Relaxed structures: amorphous C65B35 at 3.167 g/cm³

A learned potential made each cell by melting and quenching, and DFT then relaxed it at 0 K.

A cell of the glass, at a fixed density (B34C63), relaxed in r2SCAN+rVV10:
97
Lattice="8.3847 0 0 0 8.3847 0 0 0 8.3847" pbc="T T T"
C 0.629 2.793 0.027
C 6.65 6.789 0.037
B 2.542 7.705 0.018
C 4.762 2.505 0.12
C 3.659 1.671 0.408
C 5.947 4.589 0.43
C 2.087 6.216 0.417
C 0.883 1.437 0.641
B 3.84 0.112 0.666
C 4.851 3.737 0.821
B 0.642 6.459 0.848
C 7.849 3.306 0.892
C 3.524 5.825 0.88
C 7.932 0.961 1.152
C 2.546 3.664 1.338
C 3.747 4.478 1.366
C 6.756 6.61 1.526
C 7.342 2.132 1.594
C 2.951 2.212 1.628
B 3.081 7.071 1.626
C 6.484 5.146 1.745
C 1.659 1.57 1.947
C 4.815 8.341 1.879
C 8.167 6.921 1.991
C 7.719 4.322 2.056
B 5.138 2.982 2.205
C 8.134 8.383 2.262
C 5.9 7.47 2.359
C 1.85 4.164 2.573
B 0.594 5.016 2.646
C 6.446 2.358 2.678
C 4.162 4.783 2.746
B 1.287 0.306 2.762
C 3.942 2.189 2.793
C 4.639 0.876 2.941
C 2.362 7.426 2.884
C 5.559 5.086 2.972
B 1.31 2.749 3.116
C 6.914 8.322 3.193
C 7.314 3.476 3.311
C 6.015 1.165 3.53
C 3.018 4.596 3.506
B 0.008 6.356 3.509
B 5.298 6.518 3.451
C 1.7 6.512 3.828
B 3.584 8.148 3.802
C 8.38 2.709 3.898
B 2.704 2.257 4.113
B 3.937 3.321 4.239
B 6.438 4.416 4.19
C 1.232 0.488 4.342
C 7.535 7.358 4.297
C 2.449 5.444 4.533
C 2.671 0.779 4.574
C 4.534 7.049 4.618
B 0.799 7.463 4.736
B 0.03 1.467 4.763
B 1.183 3.154 4.881
B 5.724 1.521 5.078
B 5.325 3.364 5.297
B 3.615 6.071 5.317
C 1.602 4.592 5.435
C 6.889 7.786 5.507
C 7.161 0.926 5.564
C 6.476 4.517 5.664
C 5.573 7.191 5.759
C 3.169 0.697 5.917
C 4.634 0.927 6.141
C 1.089 2.131 6.062
B 3.875 3.45 6.135
C 1.209 7.087 6.206
C 0.958 5.628 6.267
B 5.836 5.72 6.359
B 5.073 2.314 6.567
B 2.559 4.113 6.73
B 2.466 7.899 6.676
C 2.11 1.37 6.755
B 7.535 4.048 6.85
B 3.668 5.33 6.797
B 7.476 0.014 6.868
B 7.277 1.743 6.859
C 5.093 8.099 6.867
C 0.091 2.683 6.979
C 8.339 5.342 7.128
C 0.376 7.705 7.297
B 2.923 2.465 7.519
B 3.941 7.434 7.554
B 1.783 5.142 7.75
B 1.374 0.423 7.934
C 6.072 2.335 7.871
C 5.707 5.745 7.917
C 6.201 8.083 7.856
C 4.272 6.037 8.012
C 8.085 6.492 7.993
C 6.838 3.629 8.193
C 1.888 3.62 8.33
B 6.782 0.931 8.376

A cell of the glass, at a fixed density (B34C64), relaxed in r2SCAN+rVV10:
98
Lattice="8.4144 0 0 0 8.4144 0 0 0 8.4144" pbc="T T T"
C 5.997 1.423 0.228
B 7.6 4.757 0.22
C 1.951 8.299 0.177
B 1.976 2.823 0.389
C 7.259 2.211 0.463
C 4.404 3.161 0.484
C 2.86 5.122 0.537
C 5.516 4.169 0.83
C 7.719 6.227 0.847
C 6.978 3.625 1.042
C 0.808 6.142 1.035
B 7.465 7.881 1.004
C 1.535 4.912 1.154
C 4.951 7.042 1.274
C 4.247 8.399 1.265
B 7.97 1.134 1.451
C 5.205 1.169 1.481
B 3.85 5.707 1.562
C 1.767 8.382 1.701
C 1.886 2.324 1.8
C 4.333 2.381 1.793
B 6.531 6.793 1.926
C 0.926 1.178 2.127
C 1.504 3.849 2.178
C 3.12 0.299 2.258
C 3.114 1.811 2.433
C 7.399 3.477 2.383
B 5.218 4.69 2.352
B 1.567 6.888 2.374
B 7.261 8.312 2.6
B 6.192 1.237 2.677
C 2.905 6.022 2.745
B 4.873 6.371 2.708
C 4.967 3.178 2.89
C 0.237 3.556 2.855
C 6.282 5.663 2.969
C 6.401 2.789 3.147
C 2.593 4.626 3.238
C 3.184 8.119 3.628
B 0.623 1.224 3.685
C 3.77 6.824 3.701
B 4.003 4.254 3.845
B 6.328 0.171 3.891
C 3.157 1.949 3.968
C 0.444 2.715 4.018
B 0.996 6.191 4.047
C 4.266 2.846 4.198
C 6.987 5.604 4.183
C 1.697 4.826 4.34
B 1.809 7.671 4.309
B 7.875 8.014 4.253
C 3.672 0.694 4.53
C 6.511 3.06 4.556
C 8.002 6.528 4.561
B 1.796 2.147 4.71
C 0.884 0.313 4.898
B 5.267 0.947 4.858
B 7.811 2.606 5.091
B 6.96 4.422 5.139
C 4.469 5.117 5.069
C 3.696 6.351 5.096
C 5.333 2.471 5.166
B 1.037 3.694 5.176
B 2.171 5.958 5.301
C 6.409 8.33 5.427
B 5.837 5.613 5.532
B 0.225 6.058 5.945
B 3.855 0.372 5.963
C 8.384 4.512 6.068
C 5.741 7.112 6.055
C 4.199 7.295 6.141
B 4.219 4.084 6.151
C 7.673 1.868 6.388
B 2.015 2.774 6.358
B 0.474 0.156 6.457
C 7.131 0.648 6.517
C 5.287 3.044 6.555
C 2.362 5.319 6.684
C 2.601 1.4 6.801
B 6.248 4.313 6.752
C 2.864 4.01 6.889
C 0.404 7.087 7.069
C 7.914 4.066 7.349
C 3.802 1.09 7.423
C 1.426 0.842 7.505
C 6.115 7.194 7.479
C 8.042 2.588 7.606
C 3.808 7.035 7.589
B 4.921 2.156 7.747
C 1.084 2.333 7.682
C 2.632 6.116 7.836
B 6.565 0.199 7.901
B 7.547 6.954 7.866
B 5.53 5.121 8.048
C 1.427 6.921 8.197
C 5.04 6.538 8.255
C 3.491 8.351 8.339
C 3.144 3.756 8.381

A cell of the glass, at a fixed density (B36C66), relaxed in r2SCAN+rVV10:
102
Lattice="8.5256 0 0 0 8.5256 0 0 0 8.5256" pbc="T T T"
B 3.337 2.751 0.281
B 6.717 6.72 0.361
C 8.252 6.706 0.373
B 5.889 8.491 0.522
B 3.509 5.458 0.555
C 7.716 1.217 0.726
C 0.525 0.743 0.787
C 4.044 6.866 0.78
B 0.823 4.012 0.865
C 4.113 3.996 0.859
C 4.9 1.146 0.958
B 7.733 3.43 1.043
C 2.946 7.922 1.035
B 0.252 5.612 1.302
C 6.329 4.483 1.432
B 0.34 7.77 1.388
C 5.972 5.893 1.528
C 2.557 2.402 1.587
C 3.805 0.467 1.76
C 7.212 2.053 1.776
C 5.668 2.156 1.854
C 5.171 3.629 1.89
B 6.441 7.384 1.893
B 1.314 1.426 1.982
C 1.805 3.572 2.028
C 1.93 7.35 2.031
C 2.745 4.777 2.135
C 1.719 5.854 2.079
B 4.847 6.611 2.252
B 5.089 8.302 2.342
C 3.148 1.565 2.477
B 7.543 4.452 2.554
C 8.132 5.798 2.75
C 7.797 7.254 2.737
B 0.676 8.002 3.105
C 7.769 1.921 3.231
C 0.608 1.048 3.312
B 5.618 1.712 3.337
C 4.775 3.968 3.324
C 0.919 5.373 3.332
B 1.087 3.77 3.432
C 3.556 4.917 3.382
C 3.877 6.421 3.543
B 2.676 7.536 3.49
C 8.075 3.388 3.635
C 5.685 0.173 3.696
C 3.33 1.765 3.891
B 6.999 7.758 3.989
C 4.706 2.659 4.089
C 3.323 0.343 4.34
B 6.89 1.035 4.288
B 2.637 4.404 4.544
B 5.836 4.386 4.498
C 1.207 7.339 4.451
C 1.03 5.95 4.626
B 2.425 2.791 4.701
C 4.671 8.363 4.714
C 0.804 1.052 4.778
C 7.393 4.131 4.812
C 4.38 6.903 4.96
B 5.595 6.029 5.124
C 6.959 6.778 5.131
B 8.037 5.584 5.273
B 2.407 8.148 5.301
C 0.834 8.35 5.449
C 5.08 3.157 5.465
B 1.095 2.226 5.604
C 6.551 1.195 5.815
B 4.83 4.663 5.837
B 1.759 5.172 5.807
B 3.401 3.653 5.882
B 4.982 0.652 5.976
C 3.355 7.136 6.064
C 7.335 3.453 6.202
C 6.184 2.538 6.294
B 2.755 2.154 6.419
C 0.239 3.083 6.465
B 6.798 7.417 6.544
C 2.501 6.144 6.653
C 0.8 4.402 6.794
C 8.255 5.428 6.848
C 7.179 0.398 6.879
C 3.98 1.21 6.937
B 0.202 8.222 6.884
C 5.611 5.2 7.102
C 7.05 4.597 7.21
C 1.36 1.987 7.284
B 3.692 8.157 7.26
C 0.243 6.719 7.527
C 5.874 6.623 7.562
C 2.314 3.058 7.747
C 1.731 6.751 7.736
C 1.152 0.595 7.938
B 5.952 2.379 7.853
C 1.582 4.286 8.009
C 2.42 5.49 8.077
C 2.336 8.111 8.148
C 6.859 1.033 8.162
C 4.469 1.858 8.207
B 5.157 4.253 8.241
C 4.855 7.482 8.206
C 6.71 3.83 8.488

A cell of the glass, at a fixed density (B36C66), relaxed in r2SCAN+rVV10:
102
Lattice="8.5256 0 0 0 8.5256 0 0 0 8.5256" pbc="T T T"
C 7.676 0.95 0.022
C 6.426 4.634 0.042
C 1.344 2.066 0.055
B 0.717 5.886 0.51
B 3.422 5.704 0.56
C 7.004 6.973 0.611
C 6.317 1.12 0.687
C 5.553 7.362 0.845
C 2.667 8.013 0.837
C 0.122 1.635 0.891
B 3.48 3.324 0.945
C 2.489 2.138 0.969
B 7.766 2.943 1.236
B 3.172 0.823 1.331
C 2.072 5.835 1.316
C 4.849 6.133 1.394
B 6.011 5.037 1.516
C 5.671 0.102 1.599
C 6.402 2.347 1.578
C 7.921 6.467 1.706
C 2.058 7.167 1.87
C 0.456 0.724 2.114
C 4.522 0.967 2.11
B 5.015 2.446 2.115
B 0.404 7.629 2.147
C 4.171 3.754 2.24
B 1.885 1.39 2.345
B 1.867 4.919 2.436
C 8.219 3.844 2.478
C 7.389 5.201 2.47
C 1.108 3.709 2.613
C 4.411 6.482 2.829
B 3.19 7.347 2.931
B 6.209 8.235 2.949
B 3.328 0.535 2.989
B 4.23 4.972 3.049
C 6.501 2.238 3.326
C 1.563 2.575 3.381
B 1.591 7.126 3.533
C 8.391 0.82 3.568
C 7.723 3.067 3.678
C 5.493 7.099 3.67
C 6.861 0.833 3.757
B 3.98 3.416 3.801
C 1.67 5.501 3.861
C 7.474 5.396 4.027
C 0.336 2.149 4.121
C 2.707 2.685 4.35
C 5.359 2.808 4.291
B 0.582 8.209 4.329
B 2.835 8.197 4.294
B 3.427 1.344 4.416
B 0.307 5.808 4.538
C 3.96 4.877 4.602
B 6.24 6.104 4.639
C 7.436 4.014 4.813
C 2.678 5.366 4.869
C 5.999 0.623 5.014
C 4.892 1.591 4.984
C 5.264 7.796 5.05
C 6.011 3.769 5.275
C 5.108 4.991 5.402
C 0.696 2.393 5.573
C 3.828 7.983 5.555
C 2.199 2.828 5.762
C 0.3 8.3 5.834
C 6.261 7.013 5.92
C 8.341 3.561 6.03
B 3.872 0.921 6.099
C 0.488 5.89 6.088
B 2.177 5.909 6.14
C 7.422 7.817 6.4
B 6.685 0.633 6.539
C 0.471 1.18 6.466
B 5.447 1.736 6.505
B 2.209 4.171 6.586
B 1.197 7.265 6.581
B 2.946 7.286 6.639
C 2.756 1.732 6.693
C 6.044 3.169 6.653
C 0.668 4.562 6.767
C 4.843 5.338 6.838
C 7.455 3.001 7.123
C 7.741 1.542 7.191
C 5.669 6.531 7.183
B 8.029 6.533 7.166
B 3.399 5.648 7.348
C 1.624 1.12 7.431
C 5.351 4.106 7.626
B 3.955 1.882 7.728
B 5.297 0.714 7.844
B 1.916 8.144 7.895
C 6.804 5.972 8.001
C 4.997 7.673 8.02
C 4.198 3.336 8.106
C 2.989 4.229 8.094
C 0.673 7.209 8.172
B 3.486 7.286 8.228
B 1.533 3.599 8.292
C 0.369 4.545 8.306
B 7.862 7.968 8.318
C 7.632 3.771 8.421

A cell of the glass, at a fixed density (B34C64), relaxed in r2SCAN+rVV10:
98
Lattice="8.4144 0 0 0 8.4144 0 0 0 8.4144" pbc="T T T"
C 2.306 4.08 0.086
C 5.985 4.172 0.103
B 0.064 0.475 0.219
C 1.579 0.388 0.3
C 2.442 1.595 0.407
C 7.972 6.43 0.436
B 4.242 8.108 0.381
C 5.581 5.55 0.517
B 6.017 8.394 0.742
C 3.583 4.013 0.821
C 0.994 6.195 0.786
C 3.42 6.904 0.846
B 1.971 7.416 0.83
C 7.56 7.828 0.831
C 5.902 1.599 0.885
B 7.411 1.958 1.007
C 8.168 3.331 1.153
C 6.931 5.603 1.234
B 2.25 2.992 1.343
C 6.906 4.101 1.347
B 4.118 5.426 1.348
B 8.308 0.095 2.114
C 5.2 2.179 2.071
C 0.928 3.484 2.084
C 6.475 7.772 2.088
B 3.838 2.84 2.216
B 1.183 6.403 2.283
B 3.777 6.948 2.445
B 5.835 3.548 2.457
B 6.771 6.367 2.509
C 7.602 1.365 2.583
B 2.359 0.424 2.727
C 1.086 7.883 2.771
C 3.561 5.529 2.997
C 6.561 0.43 3.105
B 5.046 1.031 3.149
B 0.942 4.654 3.148
C 3.793 8.341 3.053
C 2.099 5.702 3.272
C 1.009 2.678 3.428
C 2.116 1.687 3.616
C 8.083 2.227 3.552
B 7.818 6.05 3.738
C 3.375 2.573 3.759
C 5.447 4.276 3.809
B 6.129 5.666 3.876
C 4.038 4.829 4.255
C 1.04 7.745 4.284
C 4.71 1.965 4.429
C 6.966 0.047 4.496
C 3.299 8.27 4.557
C 1.924 0.6 4.733
C 7.37 2.666 4.711
C 5.831 3.111 4.714
C 3.063 3.706 4.695
B 1.349 3.832 4.73
B 0.037 4.87 4.69
C 1.87 6.429 4.658
C 5.448 6.605 4.838
C 8.048 7.438 4.792
B 4.492 0.49 5.211
C 5.78 7.948 5.226
B 7.433 1.25 5.312
C 4.211 5.965 5.338
B 7.053 5.962 5.268
C 3.069 6.99 5.275
C 8.321 3.541 5.475
C 1.159 5.445 5.53
C 1.49 1.223 6.032
B 4.318 1.855 6.057
C 3.372 3.175 6.073
B 5.939 3.394 6.234
B 8.369 7.511 6.437
B 0.158 0.755 6.645
B 2.161 2.446 6.605
C 2.775 7.437 6.706
B 6.024 8.38 6.686
C 6.85 1.232 6.822
C 4.294 5.579 6.834
C 6.738 5.773 6.805
C 5.589 2.073 6.884
C 8.195 3.956 6.911
B 3.849 0.193 7.046
B 4.09 4.108 7.027
C 0.681 5.249 6.978
C 6.728 4.32 7.148
B 1.663 8.397 7.113
C 8.007 6.331 7.346
C 5.466 6.228 7.563
B 3.006 6.22 7.707
C 7.892 1.587 7.82
C 5.318 7.696 7.777
B 0.184 2.971 8.03
C 1.762 2.808 8.09
C 1.692 5.335 8.118
C 4.978 2.036 8.237
C 4.677 3.466 8.318
C 3.777 1.113 8.376
